Relaxed surfaces of BSb (F-43m)

Miller indices refer to the conventional cell with roughly a = 5.2 Å. A slab's termination, or an adsorbate's site, needn't be the most stable one. Unless it was free, the lattice is the bulk crystal's, which may come from another functional.

A (100) slab with Sb2 beyond the crystal's formula (B10Sb12), relaxed in r2SCAN+rVV10:
22
Lattice="5.2346 0 0 0 5.2346 0 0 0 27.3666" pbc="T T F"
Sb 3.716 1.098 7.128
Sb 1.519 4.136 7.128
B 0 0 8.451
B 2.617 2.617 8.451
Sb 1.282 1.335 9.747
Sb 3.952 3.9 9.747
B 2.617 0 11.039
B 0 2.617 11.099
Sb 3.92 1.302 12.368
Sb 1.315 3.932 12.368
B 0 0 13.683
B 2.617 2.617 13.683
Sb 1.315 1.302 14.999
Sb 3.92 3.932 14.999
B 2.617 0 16.328
B 0 2.617 16.268
Sb 3.952 1.335 17.62
Sb 1.282 3.9 17.62
B 0 0 18.915
B 2.617 2.617 18.915
Sb 1.519 1.098 20.238
Sb 3.716 4.136 20.238

A (100) slab with Sb6 beyond the crystal's formula (B8Sb14), relaxed in r2SCAN+rVV10:
22
Lattice="5.2346 0 0 0 5.2346 0 0 0 29.9839" pbc="T T F"
Sb 2.32 3.153 7.622
Sb 0.297 5.175 7.622
Sb 1.309 1.547 9.746
Sb 3.926 4.164 9.746
B 2.643 0.263 11.058
B 5.209 2.83 11.058
Sb 1.309 4.164 12.343
Sb 3.926 1.547 12.4
B 0.008 0.229 13.683
B 2.609 2.864 13.683
Sb 1.309 1.547 14.992
Sb 3.926 4.164 14.992
B 2.626 0.246 16.301
B 5.226 2.847 16.301
Sb 3.926 1.547 17.641
Sb 1.309 4.164 17.584
B 0.025 0.213 18.926
B 2.592 2.881 18.926
Sb 1.309 1.547 20.238
Sb 3.926 4.164 20.238
Sb 2.915 0.535 22.362
Sb 4.937 2.558 22.362

A (100) slab with Sb4 beyond the crystal's formula (B8Sb12, net moment 1.4 μB), relaxed in r2SCAN+rVV10:
20
Lattice="5.2346 0 0 0 5.2346 0 0 0 29.9839" pbc="T T F"
Sb 0.132 5.234 7.794
Sb 1.587 1.455 9.736
Sb 3.909 3.78 9.736
B 2.748 0 11.049
B 0.131 2.617 11.046
Sb 4.076 1.292 12.373
Sb 1.42 3.942 12.373
B 0.131 0 13.699
B 2.748 2.617 13.668
Sb 1.45 1.309 14.992
Sb 4.046 3.926 14.992
B 2.748 0 16.316
B 0.131 2.617 16.285
Sb 4.076 1.325 17.611
Sb 1.42 3.91 17.611
B 0.131 0 18.938
B 2.748 2.617 18.935
Sb 1.587 1.162 20.248
Sb 3.909 4.072 20.248
Sb 0.132 2.618 22.19
